Relaxed surfaces of SrV2O6 (Pnma)

Miller indices refer to the conventional cell with roughly a = 9.7 Å, b = 3.7 Å, c = 12.6 Å. A slab's termination, or an adsorbate's site, needn't be the most stable one. Unless it was free, the lattice is the bulk crystal's, which may come from another functional.

A (001) slab (24 O, 4 Sr and 8 V atoms), relaxed in r2SCAN:
36
Lattice="3.6453 0 0 0 9.6885 0 0 0 27.4822" pbc="T T F"
O 0.911 8.821 7.864
O 2.734 6.72 8.223
O 0.911 5.18 8.53
V 0.911 7.314 8.549
O 2.734 3.167 8.609
Sr 0.911 1.401 9.038
V 2.734 4.835 8.967
O 0.911 7.566 10.145
O 2.734 0.339 10.478
O 2.734 5.059 10.599
O 0.911 2.787 11.098
V 2.734 -0.001 12.098
Sr 0.911 6.081 12.132
O 2.734 8.052 12.356
O 0.911 0.339 12.567
V 0.911 2.375 12.657
O 2.734 1.877 12.928
O 0.911 3.816 13.529
O 2.734 5.872 13.953
O 0.911 7.811 14.554
V 2.734 7.313 14.825
O 2.734 9.349 14.915
O 0.911 1.637 15.126
V 0.911 0.001 15.385
Sr 2.734 3.608 15.35
O 2.734 6.901 16.384
O 0.911 4.629 16.883
O 0.911 9.349 17.004
O 2.734 2.122 17.337
Sr 2.734 8.287 18.444
V 0.911 4.853 18.515
V 2.734 2.374 18.933
O 0.911 6.522 18.874
O 2.734 4.509 18.952
O 0.911 2.968 19.259
O 2.734 0.868 19.618

A (100) slab (48 O, 8 Sr and 16 V atoms), relaxed in r2SCAN with the first 52 atoms held:
72
Lattice="3.6453 0 0 0 12.7202 0 0 0 38.0911" pbc="T T F"
O 0.911 9.973 12.088
O 0.911 5.477 12.341
O 2.734 7.737 12.544
Sr 2.734 1.494 12.905
O 0.911 12.401 13.162
O 2.734 5.134 13.876
O 0.911 3.051 13.954
V 0.911 4.673 14.225
V 2.734 8.048 14.177
O 2.734 9.669 14.449
O 0.911 7.586 14.527
O 2.734 0.319 15.241
Sr 0.911 11.226 15.497
O 0.911 4.984 15.858
O 2.734 7.243 16.062
O 2.734 2.747 16.315
V 0.911 7.549 16.553
V 2.734 1.189 16.694
O 0.911 9.107 16.932
O 0.911 0.883 17.185
O 2.734 11.344 17.388
Sr 2.734 4.866 17.749
O 0.911 6.679 18.006
O 2.734 1.226 18.72
O 0.911 3.309 18.798
V 2.734 11.033 19.021
V 0.911 1.687 19.07
O 2.734 9.411 19.293
O 0.911 11.494 19.371
O 2.734 6.041 20.085
Sr 0.911 7.854 20.342
O 0.911 1.376 20.703
O 2.734 11.837 20.906
O 2.734 3.613 21.159
V 0.911 11.531 21.397
V 2.734 5.171 21.538
O 0.911 9.973 21.776
O 0.911 5.477 22.03
O 2.734 7.737 22.233
Sr 2.734 1.494 22.594
O 0.911 12.401 22.85
O 0.911 3.051 23.642
O 2.734 5.134 23.564
V 0.911 4.673 23.914
V 2.734 8.048 23.866
O 2.734 9.669 24.138
O 0.911 7.586 24.215
O 2.734 0.319 24.929
Sr 0.911 11.226 25.186
O 0.911 4.984 25.547
O 2.734 7.243 25.75
O 2.734 2.747 26.003
O 2.734 11.168 7.765
V 2.734 10.93 9.32
O 2.734 9.27 9.635
O 0.911 11.419 9.744
O 2.734 6.04 10.416
Sr 0.911 7.859 10.678
O 2.734 11.996 11.245
O 2.734 3.547 11.457
V 0.911 11.511 11.685
V 2.734 5.141 11.814
V 0.911 7.579 26.277
V 2.734 1.209 26.406
O 0.911 9.173 26.635
O 0.911 0.724 26.846
Sr 2.734 4.861 27.413
O 0.911 6.681 27.675
O 2.734 1.301 28.347
O 0.911 3.45 28.456
V 0.911 1.79 28.771
O 0.911 1.552 30.326

A (112) slab (96 O, 16 Sr and 32 V atoms), relaxed in r2SCAN:
144
Lattice="10.3516 0 0 2.5674 14.4349 0 0 0 27.5681" pbc="T T F"
O 1.643 4.51 7.302
O 9.3 5.577 7.876
V 11.085 5.617 8.133
O 1.316 7.153 8.1
O 5.369 10.283 8.1
O 7.899 1.053 8.182
O 8.172 9.391 8.244
O 5.687 13.29 8.256
O 2.969 12.755 8.37
O 6.945 6.387 8.829
O 4.198 7.901 8.778
V 6.957 10.261 8.893
O 10.808 11.625 8.913
Sr 1.792 2.667 8.984
O 6.52 3.264 9.149
O 2.751 10.096 9.061
Sr 9.221 13.526 9.07
V 4.42 13.281 9.23
O 4.935 1.067 9.31
V 7.981 2.195 9.333
Sr 10.694 9.131 9.262
V 4.263 9.427 9.31
V 8.435 6.047 9.351
O 7.626 11.713 9.446
O 9.598 2.591 9.62
Sr 4.848 5.736 9.695
V 12.211 12.124 9.669
O 1.608 0.417 9.833
O 11.075 4.942 9.757
O 3.927 3.382 10.114
O 9.136 7.377 10.075
V 5.292 2.35 10.224
O 6.164 9.59 10.345
O 11.781 13.571 10.332
O 4.224 12.042 10.583
O 8.453 4.796 10.719
O 7.23 1.522 10.801
O 3.987 9.015 11.245
V 10.387 4.254 11.344
O 12.278 11.135 11.3
O 6.15 7.078 11.375
O 1.291 3.132 11.491
O 5.961 4.201 11.648
O 3.258 6.383 11.617
O 9.042 13.509 11.556
O 11.773 8.306 11.733
O 9.757 10.179 11.692
Sr 0.283 0.821 11.856
V 5.788 8.544 11.94
Sr 7.473 11.539 11.904
O 5.063 1.595 11.992
V 6.773 0.481 12.343
V 7.498 4.311 12.307
O 10.722 5.498 12.293
V 2.905 7.846 12.314
V 3.657 11.523 12.276
O 6.154 13.743 12.333
O 9.151 3.259 12.49
Sr 9.347 7.718 12.578
Sr 3.456 4.044 12.671
O 7.17 9.152 12.689
V 11.073 10.636 12.665
O 5.13 10.988 12.843
O 8.312 0.454 12.968
O 3.273 12.967 12.979
V 3.935 0.611 13.214
O 2.579 1.584 13.237
O 7.68 5.663 13.202
O 4.724 8.199 13.425
O 10.7 12.041 13.359
O 2.6 10.283 13.461
O 7.122 2.962 13.663
O 5.797 0.264 13.905
O 2.534 7.377 14.107
O 10.763 9.462 14.143
O 4.787 5.62 14.209
O 10.34 1.641 14.331
V 8.984 2.615 14.354
O 7.807 11.998 14.366
O 4.607 2.771 14.6
O 1.862 4.694 14.589
O 10.357 6.673 14.725
V 4.413 7.024 14.903
O 8.317 8.508 14.879
Sr 12.031 13.617 14.897
Sr 6.139 9.943 14.99
O 6.335 14.401 15.078
V 6.146 2.744 15.225
O 9.333 3.917 15.235
V 1.478 6.138 15.292
V 2.23 9.815 15.254
O 4.764 12.162 15.275
V 7.989 13.349 15.261
O 7.856 1.631 15.576
V 9.698 9.117 15.628
Sr 2.285 2.405 15.712
Sr 8.014 6.122 15.665
O 3.714 9.355 15.835
O 5.73 7.482 15.876
O 9.525 13.46 15.92
O 6.444 4.152 16.012
O 12.229 11.277 15.951
O 1.276 0.094 16.077
O 9.337 10.582 16.193
V 5.099 13.407 16.224
O 3.208 6.525 16.268
O 11.5 8.646 16.323
O 5.689 1.704 16.767
O 7.033 12.864 16.849
O 11.262 5.618 16.985
O 3.706 4.09 17.237
O 9.322 8.071 17.223
V 7.627 0.876 17.344
O 6.351 10.283 17.493
O 11.56 14.278 17.454
O 0.959 2.809 17.735
O 4.411 12.719 17.811
O 3.321 0.635 17.948
V 3.276 5.537 17.899
Sr 10.639 11.925 17.873
O 7.86 5.948 18.122
V 4.938 1.031 18.235
V 7.051 11.614 18.217
O 7.984 2.159 18.258
V 11.067 4.379 18.338
V 11.224 8.233 18.258
Sr 4.793 8.529 18.306
O 8.966 14.396 18.419
Sr 6.265 4.135 18.498
O 2.384 7.565 18.507
Sr 0.775 0.559 18.584
O 4.678 6.036 18.655
V 8.53 7.399 18.675
O 8.542 11.273 18.739
O 11.288 9.759 18.79
O 2.166 4.906 19.198
O 9.8 4.371 19.312
O 7.314 8.27 19.324
O 5.02 2.173 19.386
V 4.401 12.043 19.435
O 10.118 7.378 19.468
O 3.819 10.507 19.468
O 6.186 12.084 19.693
O 3.491 13.151 20.267

A (210) slab (96 O, 16 Sr and 32 V atoms), relaxed in r2SCAN:
144
Lattice="12.1252 0 0 0 12.7202 0 0 0 27.8317" pbc="T T F"
O 2.366 7.039 7.795
O 8.429 12.041 7.795
O 11.648 6.55 8.143
O 5.586 12.53 8.143
O 3.689 9.244 8.461
O 9.752 9.837 8.461
O 0.645 8.915 8.641
O 6.707 10.166 8.641
V 0.818 7.297 8.815
V 3.653 7.662 8.806
V 9.715 11.418 8.806
V 6.881 11.784 8.815
O 5.399 7.184 9.035
O 11.461 11.896 9.035
O 9.932 1.06 9.126
O 3.87 5.3 9.126
O 7.403 1.315 9.518
O 1.34 5.045 9.518
Sr 8.028 8.243 9.5
Sr 1.965 10.838 9.5
Sr 5.087 1.845 9.585
Sr 11.15 4.515 9.585
O 0.102 2.199 9.659
O 6.164 4.161 9.659
V 11.626 0.757 10.131
V 5.563 5.603 10.131
V 8.826 1.636 10.312
V 2.763 4.724 10.312
O 2.699 7.584 10.3
O 8.762 11.497 10.3
O 3.031 3.071 10.449
O 9.093 3.289 10.449
O 9.773 6.61 10.678
O 0.277 7.214 10.684
O 6.34 11.866 10.684
O 3.711 12.47 10.678
O 6.864 6.393 10.926
O 0.801 12.688 10.926
O 10.518 9.078 11.345
O 4.455 10.002 11.345
O 10.437 0.858 11.527
O 4.374 5.502 11.527
O 7.514 9.435 11.623
O 1.451 9.646 11.623
V 10.834 7.518 11.65
V 4.771 11.562 11.65
V 1.698 8.028 11.844
V 7.761 11.053 11.844
O 8.056 1.123 12.072
O 5.379 1.449 12.133
O 11.442 4.911 12.133
O 1.994 5.237 12.072
Sr 2.694 1.461 12.359
Sr 8.757 4.899 12.359
Sr 5.58 7.941 12.512
Sr 11.643 11.139 12.512
O 2.964 7.775 12.897
O 9.027 11.305 12.897
O 0.261 7.598 13.024
O 6.324 11.483 13.024
V 6.652 1.678 13.181
V 0.59 4.682 13.181
V 9.626 1.164 13.273
O 0.857 3.057 13.285
O 6.92 3.303 13.285
V 3.563 5.196 13.273
O 9.966 2.72 13.438
O 3.903 3.64 13.438
O 10.026 7.252 13.357
O 3.963 11.829 13.357
O 7.405 6.63 13.698
O 1.343 12.45 13.698
O 10.782 0.27 14.134
O 4.72 6.09 14.134
O 8.222 9.08 14.393
O 2.16 10 14.393
O 8.162 0.892 14.475
O 2.1 5.468 14.475
O 5.205 9.417 14.547
O 11.268 9.663 14.547
V 8.562 7.524 14.558
V 2.5 11.556 14.558
V 11.535 8.038 14.651
V 5.473 11.042 14.651
O 5.802 1.238 14.808
O 11.864 5.123 14.808
O 3.099 1.415 14.934
O 9.161 4.945 14.934
Sr 0.483 1.581 15.32
Sr 6.545 4.779 15.32
Sr 3.369 7.822 15.473
Sr 9.431 11.259 15.473
O 0.683 7.809 15.698
O 6.746 11.271 15.698
O 10.131 7.483 15.76
O 4.069 11.597 15.76
V 4.364 1.668 15.987
V 10.427 4.693 15.987
V 7.354 1.158 16.182
O 10.674 3.074 16.208
O 4.611 3.286 16.208
V 1.291 5.202 16.182
O 7.751 7.218 16.305
O 1.689 11.863 16.305
O 7.67 2.718 16.487
O 1.607 3.642 16.487
O 11.324 0.033 16.905
O 5.261 6.327 16.905
O 5.785 0.854 17.147
O 11.848 5.506 17.147
O 8.415 0.25 17.154
O 2.352 6.11 17.154
O 3.032 9.431 17.383
O 9.095 9.649 17.383
O 3.363 1.224 17.532
O 9.426 5.136 17.532
V 9.362 7.996 17.52
V 3.3 11.085 17.52
V 6.562 7.117 17.701
V 0.499 11.963 17.701
Sr 0.976 8.205 18.247
O 5.961 8.559 18.173
O 12.024 10.522 18.173
Sr 7.038 10.875 18.247
Sr 10.16 1.882 18.332
Sr 4.097 4.478 18.332
O 10.785 7.676 18.314
O 4.722 11.405 18.314
O 8.256 7.421 18.705
O 2.193 11.66 18.705
O 0.664 0.824 18.796
O 6.726 5.536 18.796
V 5.245 0.936 19.017
V 2.41 1.302 19.026
V 8.472 5.058 19.026
V 11.307 5.424 19.017
O 5.418 2.555 19.19
O 11.481 3.806 19.19
O 2.374 2.883 19.371
O 8.436 3.477 19.371
O 6.54 0.19 19.689
O 0.477 6.17 19.689
O 3.697 0.679 20.037
O 9.759 5.681 20.037

A (211) slab (96 O, 16 Sr and 32 V atoms), relaxed in r2SCAN:
144
Lattice="12.1252 0 0 2.1919 13.0495 0 0 0 27.2477" pbc="T T F"
O 10.136 3.037 7.945
O 4.282 8.63 7.855
O 0.737 3.534 8.08
O 1.505 8.411 8.053
O 2.181 0.82 8.427
O 5.967 10.599 8.395
Sr 7.72 3.08 8.616
O 3.417 5.673 8.716
V 5.747 9.049 8.803
V 2.814 9.061 8.809
O 8.617 0.58 8.936
O 8.171 5.552 8.851
O 7.522 8.53 8.936
O 2.752 10.688 8.89
V 1.779 2.318 8.965
Sr 1.131 6.129 8.988
O 5.79 6.881 8.998
V 11.278 3.355 9.057
O 5.992 1.166 9.189
O 11.945 11.066 9.179
O 8.899 11.61 9.172
O 5.594 4.205 9.466
O 11.159 4.937 9.559
V 4.771 5.652 9.636
Sr 10.136 9.433 9.605
V 7.712 6.843 9.737
V 7.033 0.022 9.799
O 3.005 2.965 9.814
V 11.96 12.546 9.857
O 12.473 2.098 10.021
Sr 4.566 11.95 10.048
O 4.918 9.226 10.326
O 10.211 2.583 10.618
O 9.11 7.392 10.556
O 11.992 7.791 10.572
O 2.527 8.399 10.566
O 13.406 12.903 10.614
O 7.597 2.45 10.98
O 10.732 12.579 11.149
Sr 5.028 2.475 11.191
O 6.785 6.503 11.276
O 4.236 5.909 11.424
O 1.55 5.805 11.57
O 8.441 12.911 11.6
V 13.054 8.438 11.73
V 11.834 1.988 11.814
O 12.751 10.014 11.794
O 6.596 10.929 11.821
O 3.632 0.395 11.914
V 8.956 2.622 11.922
Sr 11.034 5.758 11.893
V 3.88 9.013 11.915
O 9.668 10.231 11.949
O 3.622 10.619 12.157
O 12.174 3.472 12.337
O 0.867 0.971 12.439
O 9.077 4.181 12.446
O 2.997 3.718 12.499
Sr 7.795 8.587 12.521
V 2.794 5.332 12.584
V 9.844 11.753 12.585
V 6.926 12.338 12.553
O 6.145 4.289 12.655
V 5.836 5.858 12.69
O 5.165 8.428 12.799
O 10.336 1.501 12.889
O 2.501 8.218 12.965
Sr 13.797 11.985 13.133
O 12.276 7.787 13.348
O 9.658 7.164 13.369
O 8.062 1.788 13.474
O 11.162 11.888 13.582
O 5.347 1.812 13.666
O 8.447 11.912 13.774
O 4.233 5.912 13.899
O 6.851 6.535 13.879
Sr 2.712 1.715 14.115
O 1.883 5.482 14.283
O 11.344 5.271 14.449
O 6.173 12.199 14.359
V 10.673 7.841 14.558
O 10.364 9.411 14.592
V 9.583 1.362 14.695
V 6.665 1.946 14.663
Sr 8.714 5.112 14.727
V 1.59 8.368 14.664
O 13.512 9.982 14.749
O 7.432 9.518 14.802
O 3.517 12.728 14.809
O 4.335 10.228 14.911
O 0.762 3.08 15.091
O 10.685 0.256 15.334
O 6.841 3.468 15.299
V 12.629 4.687 15.333
V 7.553 11.078 15.326
O 9.913 2.771 15.427
Sr 5.475 7.942 15.355
V 4.675 11.712 15.434
O 3.758 3.686 15.453
V 3.455 5.262 15.517
O 8.068 0.789 15.648
O 2.834 7.894 15.678
O 12.273 7.791 15.824
O 9.724 7.196 15.972
O 5.777 1.121 16.098
Sr 11.481 11.224 16.056
O 8.912 11.249 16.268
O 3.103 0.797 16.634
O 6.298 11.116 16.629
O 1.857 5.301 16.681
O 4.517 5.908 16.676
O 7.399 6.307 16.692
O 11.591 4.474 16.922
Sr 11.943 1.75 17.2
O 4.036 11.602 17.227
V 7.284 0.628 17.448
V 4.549 1.154 17.391
O 13.504 10.735 17.434
V 8.797 6.857 17.51
Sr 6.373 4.266 17.643
V 11.738 8.048 17.612
O 5.35 8.762 17.689
O 10.915 9.494 17.781
O 7.61 2.09 18.076
O 4.564 2.634 18.069
O 10.517 12.533 18.059
O 10.719 6.819 18.249
V 5.231 10.345 18.191
O 5.7 0.071 18.312
O 8.987 5.169 18.312
Sr 3.253 7.571 18.26
V 2.605 11.381 18.283
O 1.632 3.011 18.358
V 1.569 4.639 18.438
V 10.762 4.65 18.445
O 8.338 8.148 18.397
O 13.092 8.027 18.531
Sr 8.789 10.62 18.632
O 2.202 12.88 18.82
O 10.542 3.1 18.852
O 2.879 5.288 19.194
O 3.647 10.165 19.168
O 6.373 10.663 19.302
O 12.227 5.07 19.393

A (311) slab (120 O, 20 Sr and 40 V atoms), relaxed in r2SCAN with the first 78 atoms held:
180
Lattice="13.2323 0 0 -3.0128 14.2964 0 0 0 29.0376" pbc="T T F"
O 7.792 8.578 11.938
V 9.328 11.722 11.974
Sr 5.793 10.262 12.064
Sr 3.422 6.611 12.224
V -0.112 5.151 12.314
O 4.038 4.065 12.45
V 6.504 5.056 12.418
O 8.002 5.628 12.43
O 1.424 8.295 12.35
V 9.351 8.723 12.44
O 4.684 1.464 12.748
Sr 1.185 0.069 12.782
O 2.503 13.501 12.753
O 1.385 5.21 12.884
O -1.439 11.771 12.964
V 7.485 2.258 13.07
O -0.909 6.711 13.083
O 3.548 11.009 13.101
O 9.044 2.771 13.173
O 12.284 3.99 13.22
O -1.081 9.109 13.206
O 12.172 1.163 13.443
O 2.18 2.383 13.489
O 9.292 10.341 13.457
V 3.739 2.896 13.592
O 4.663 8.441 13.562
O 9.12 12.74 13.58
O 9.65 7.679 13.699
O 6.826 14.24 13.779
O 6.54 3.69 13.915
Sr 10.038 5.085 13.88
O 5.708 5.949 13.909
V 4.72 0.098 14.245
O 7.186 1.089 14.213
V -1.14 10.727 14.222
O 0.209 13.822 14.233
V 11.336 0.003 14.349
O 6.787 11.155 14.313
Sr 4.789 12.839 14.438
Sr 2.418 9.188 14.599
V -1.117 7.728 14.689
O 0.419 10.872 14.725
O 3.033 6.642 14.824
V 5.499 7.632 14.793
O 6.997 8.205 14.805
V 8.346 11.3 14.815
O 4.512 1.782 15.128
O 3.68 4.041 15.123
Sr 0.181 2.645 15.157
O 0.57 0.052 15.338
O 0.381 7.787 15.259
V 6.481 4.835 15.445
O 8.04 5.348 15.548
O -1.913 9.288 15.458
O 2.544 13.586 15.476
O 11.279 6.567 15.595
O -2.085 11.686 15.581
O 11.168 3.74 15.818
O 8.287 12.918 15.832
O 1.176 4.96 15.864
O 3.659 11.018 15.937
O 11.128 1.02 15.955
V 2.734 5.472 15.967
O 8.645 10.256 16.074
O 8.834 2.521 16.154
O 5.535 6.267 16.29
Sr 9.034 7.662 16.255
O 4.703 8.526 16.284
O 2.218 2.102 16.608
V 3.716 2.675 16.62
O 6.182 3.665 16.588
V -2.144 13.304 16.597
V 10.332 2.579 16.724
O 5.783 13.732 16.687
Sr 6.797 1.119 16.813
Sr 1.414 11.765 16.974
V -2.121 10.305 17.064
O -0.585 13.449 17.1
O 2.134 13.44 7.551
O 0.806 6.537 8.226
O 3.802 11.277 8.181
Sr 0.329 8.916 8.273
O 1.157 3.919 8.498
O 2.828 8.692 8.624
V 2.36 12.299 8.62
O -1.928 10.192 8.659
O 0.978 11.313 8.672
O 6.588 3.251 8.865
O 11.257 7.484 8.929
O 8.926 8.984 8.951
V 3.891 9.809 9.19
O 7.766 0.572 9.284
V 1.109 5.504 9.441
O 9.008 5.909 9.391
V 10.434 9.092 9.548
O 5.406 9.146 9.645
Sr 7.151 7.433 9.802
V 7.445 2.332 9.926
V 0.92 2.765 9.851
O -0.227 1.582 9.976
O 8.963 2.908 9.987
Sr 4.416 3.712 9.988
O 2.679 5.685 9.98
V 10.442 6.308 10.043
O 5.09 1.359 10.136
O 2.481 13.031 10.325
Sr -0.824 11.694 10.445
O 2.373 2.319 10.458
O -0.439 9.157 10.612
O 3.29 10.452 10.667
V 5.401 14.125 10.748
O 0.264 4.117 10.789
O 0.102 6.542 10.83
O 10.001 0.15 10.876
O 11.034 5.023 10.963
O 10.217 12.833 11.097
O 0.101 14.042 11.125
V 4.693 0.219 11.242
O 5.662 5.891 11.162
O 10.196 7.674 11.155
O 10.147 10.103 11.187
Sr 11.013 2.369 11.331
O 7.837 11.608 11.369
O 4.991 12.612 11.431
O 6.694 3.384 11.547
O 7.51 1.096 11.653
V -0.116 8.091 11.857
V 2.67 11.75 11.871
O 1.15 11.25 11.998
O 6.057 10.777 17.04
V 4.537 10.277 17.166
V 7.323 13.936 17.181
O 2.71 6.634 17.384
O 3.525 4.346 17.491
O 2.216 9.415 17.606
Sr -0.793 5.361 17.707
O -0.631 10.419 17.669
V 5.526 7.512 17.795
O 0.023 0.057 17.883
O 4.558 1.839 17.875
O 7.106 7.985 17.913
O 10.222 9.194 17.941
O 10.292 11.924 17.851
O 12.417 2.707 18.075
O 10.118 1.189 18.207
O 9.955 3.613 18.249
O 0.219 7.58 18.162
V 1.806 7.902 18.29
O 3.917 11.575 18.371
O 7.646 12.87 18.425
O 7.847 5.412 18.579
Sr 8.031 10.333 18.593
O 4.725 8.996 18.713
O 5.13 6.371 18.902
V -0.223 1.423 18.994
Sr 5.804 4.019 19.049
O 7.54 2.046 19.058
O 1.256 4.823 19.051
V 2.774 5.398 19.112
O 10.446 6.149 19.062
Sr 3.069 0.297 19.236
V 9.299 4.966 19.186
O 1.801 12.881 19.393
V 10.005 12.935 19.49
O 1.211 1.822 19.647
V 9.11 2.226 19.597
O 2.453 7.158 19.753
V 3.316 12.218 19.848
O 12.195 0.247 20.109
O -1.719 13.043 20.086
O 3.632 4.48 20.173
V 4.847 9.728 20.417
O 6.229 10.714 20.366
O 9.134 11.835 20.379
O 4.379 13.335 20.414
O 9.062 3.811 20.539
O 9.413 1.193 20.812
Sr 6.878 13.111 20.764
O 3.405 10.75 20.857
O 5.073 8.587 21.486

A (011) slab (72 O, 12 Sr and 24 V atoms), relaxed in r2SCAN:
108
Lattice="9.6885 0 0 0 13.2323 0 0 0 25.984" pbc="T T F"
O 0.241 4.793 7.66
O 4.603 11.409 7.66
O 6.289 0.244 7.927
O 8.244 6.86 7.927
O 2.942 0.141 8.443
V 0.157 6.225 8.387
O 1.903 6.757 8.443
V 4.687 12.841 8.387
O 7.022 3.293 8.631
O 7.51 9.909 8.631
O 8.616 1.168 8.769
O 5.917 7.784 8.769
V 7.021 1.678 8.926
V 7.511 8.294 8.926
Sr 1.308 2.233 9.005
Sr 3.537 8.849 9.005
O 4.86 1.851 9.112
O 9.673 8.467 9.112
O 2.648 4.34 9.438
O 2.196 10.956 9.438
Sr 6.118 5.363 9.816
Sr 8.415 11.979 9.816
V 2.383 5.832 10.021
V 2.461 12.448 10.021
O 0.24 5.816 10.105
O 4.604 12.432 10.105
O 3.883 6.553 10.251
O 0.961 13.169 10.251
O 6.695 1.224 10.654
O 7.838 7.841 10.654
V 4.667 1.956 10.797
V 0.177 8.573 10.797
O 3.013 1.598 10.892
O 1.831 8.214 10.892
O 0.25 3.199 11.101
O 4.594 9.815 11.101
O 5.038 3.538 11.212
O 9.495 10.154 11.212
O 8.003 5.003 11.642
O 6.53 11.62 11.642
V 9.643 4.713 11.69
V 4.89 11.329 11.69
O 1.874 5.487 11.836
O 2.97 12.103 11.836
O 8.613 0.032 12.167
O 5.92 6.648 12.167
V 7.195 0.9 12.471
O 5.153 0.976 12.507
V 7.337 7.516 12.471
O 9.38 7.592 12.507
Sr 1.197 1.23 12.589
Sr 3.647 7.846 12.589
O 7.634 2.385 12.879
O 6.899 9.002 12.879
O 2.789 3.227 13.105
O 2.055 9.843 13.105
Sr 6.041 4.382 13.394
Sr 8.491 10.998 13.394
O 0.309 4.636 13.477
V 2.351 4.712 13.513
V 2.493 11.328 13.513
O 4.536 11.252 13.477
O 3.768 5.58 13.817
O 1.076 12.196 13.817
O 6.719 0.125 14.148
O 7.814 6.741 14.148
O 3.159 0.608 14.342
V 4.799 0.899 14.294
O 1.686 7.225 14.342
V 0.045 7.515 14.294
O 0.193 2.074 14.772
O 4.651 8.69 14.772
O 5.094 2.413 14.883
O 9.438 9.029 14.883
O 7.857 4.014 15.092
O 6.676 10.63 15.092
V 9.512 3.655 15.187
V 5.021 10.272 15.187
O 1.851 4.387 15.33
O 2.993 11.004 15.33
O 5.806 5.675 15.733
O 8.727 12.291 15.733
O 9.448 6.412 15.879
O 5.085 13.028 15.879
V 7.305 6.396 15.963
V 7.227 13.012 15.963
Sr 1.274 0.249 16.168
Sr 3.57 6.865 16.168
O 7.493 1.272 16.546
O 7.04 7.888 16.546
O 0.015 3.761 16.872
O 4.829 10.377 16.872
Sr 6.152 3.379 16.979
Sr 8.381 9.995 16.979
V 2.177 3.934 17.058
V 2.667 10.55 17.058
O 3.772 4.444 17.215
O 1.073 11.06 17.215
O 2.178 2.319 17.353
O 2.666 8.935 17.353
O 7.786 5.471 17.541
O 6.747 12.087 17.541
V 9.531 6.003 17.597
V 5.002 12.619 17.597
O 1.445 5.368 18.057
O 3.4 11.984 18.057
O 5.085 0.819 18.324
O 9.448 7.435 18.324

A (111) slab (96 O, 16 Sr and 32 V atoms), relaxed in r2SCAN:
144
Lattice="10.3516 0 0 1.2837 13.1699 0 0 0 28.8168" pbc="T T F"
O 7.825 11.511 7.56
O 5.02 0.626 7.81
Sr 4.091 3.039 8.196
O 4.751 5.429 8.224
O 10.946 8.586 8.225
O 8.048 0.592 8.291
V 7.781 12.961 8.287
O 2.366 6.635 8.643
O 4.885 11.551 8.555
O 3.867 8.521 8.656
Sr 6.42 9.531 8.663
O 2.594 0.859 8.86
O 8.355 7.926 9.019
V 2.139 8.932 9.015
O 6.523 2.624 9.144
O 2.133 10.546 9.136
V 4.251 6.666 9.2
V 5.145 13.021 9.188
O 9.068 3.351 9.305
O 1.943 4.038 9.413
V 8.689 1.796 9.586
O 10.336 6.005 9.551
V 9.783 8.506 9.656
V 1.57 5.62 9.828
O 5.714 7.338 9.798
O 9.521 10.096 9.916
O 7.178 12.687 9.91
O 10.093 1.031 10.038
Sr 7.934 5.603 10.112
O 4.351 2.241 10.402
O 1.502 8.422 10.586
V 5.999 2.517 10.746
O 3.522 6.104 10.743
Sr 11.094 11.831 10.903
Sr 1.965 2.073 11.043
O 6.525 10.255 11.026
O 5.028 12.713 11.048
O 7.747 1.571 11.121
O 6.28 4.054 11.341
O 9.665 7.871 11.498
V 6.793 11.789 11.589
O 1.351 5.594 11.784
O 3.579 10.572 11.86
Sr 5.048 8.372 12.023
O 8.35 11.905 12.121
O 7.181 7.006 12.237
O 2.583 13.009 12.151
O 3.467 3.859 12.335
O 5.79 1.299 12.405
V 1.027 8.414 12.443
O 9.17 5.188 12.55
V 3.184 5.414 12.532
V 3.927 12.034 12.457
O 11.114 10.015 12.732
O 0.546 3.172 12.844
O 2.572 7.995 12.897
V 7.685 1.151 13.038
V 8.521 7.705 12.997
V 10.669 4.777 13.132
O 9.063 0.181 13.183
O 4.562 6.141 13.201
O 5.829 11.843 13.167
O 8.139 9.234 13.318
O 3.274 1.239 13.398
O 8.068 2.608 13.587
Sr 6.763 4.838 13.614
O 10.409 7.535 13.787
V 4.827 1.384 13.961
O 2.07 5.387 14.085
O 5.255 9.366 14.318
O 3.692 11.832 14.325
Sr 0.875 1.094 14.437
Sr 9.477 11.192 14.38
O 6.66 0.454 14.492
O 5.097 2.92 14.499
O 8.281 6.899 14.732
V 5.524 10.902 14.856
O 10.294 4.751 15.03
Sr 3.589 7.448 15.203
O 2.284 9.678 15.23
O 7.078 11.047 15.419
O 2.212 3.052 15.499
O 4.523 0.443 15.65
O 5.789 6.145 15.615
O 1.289 12.105 15.634
V 10.034 7.509 15.685
V 1.83 4.581 15.82
V 2.667 11.135 15.779
O 7.779 4.291 15.92
O 9.805 9.114 15.972
O 9.59 2.271 16.084
V 7.168 6.872 16.284
O 1.182 7.098 16.267
V 6.425 0.252 16.36
V 9.325 3.872 16.374
O 4.562 10.987 16.412
O 6.885 8.427 16.482
O 3.171 5.28 16.579
O 2.001 0.381 16.696
O 9.053 12.447 16.666
Sr 5.304 3.914 16.794
O 6.772 1.714 16.957
O 9.001 6.692 17.033
V 3.559 0.497 17.228
O 0.686 4.415 17.319
O 4.072 8.232 17.476
O 2.604 10.714 17.695
O 3.827 2.031 17.791
Sr 8.386 10.213 17.773
O 6.607 12.743 17.768
Sr 9.609 0.455 17.913
O 6.83 6.182 18.074
V 4.353 9.769 18.071
O 8.85 3.864 18.231
O 6 10.045 18.415
Sr 2.417 6.683 18.705
O 10.61 11.255 18.779
O 0.83 2.19 18.901
O 4.457 12.768 18.907
O 4.637 4.948 19.019
V 8.782 6.666 18.989
V 0.569 3.78 19.16
V 1.663 10.49 19.231
O 10.367 6.281 19.265
O 8.408 8.248 19.404
O 1.283 8.935 19.512
V 6.1 5.62 19.617
V 6.49 12.435 19.629
O 8.218 1.74 19.681
O 3.829 9.662 19.673
V 8.213 3.354 19.801
O 1.996 4.36 19.798
O 7.758 11.427 19.957
Sr 3.932 2.755 20.154
O 6.484 3.765 20.161
O 7.986 5.651 20.173
O 5.467 0.735 20.262
O 2.304 11.694 20.526
V 3.854 12.495 20.53
O 9.757 3.7 20.591
O 5.601 6.857 20.593
Sr 6.261 9.247 20.621
O 5.332 11.66 21.007
O 2.526 0.775 21.257
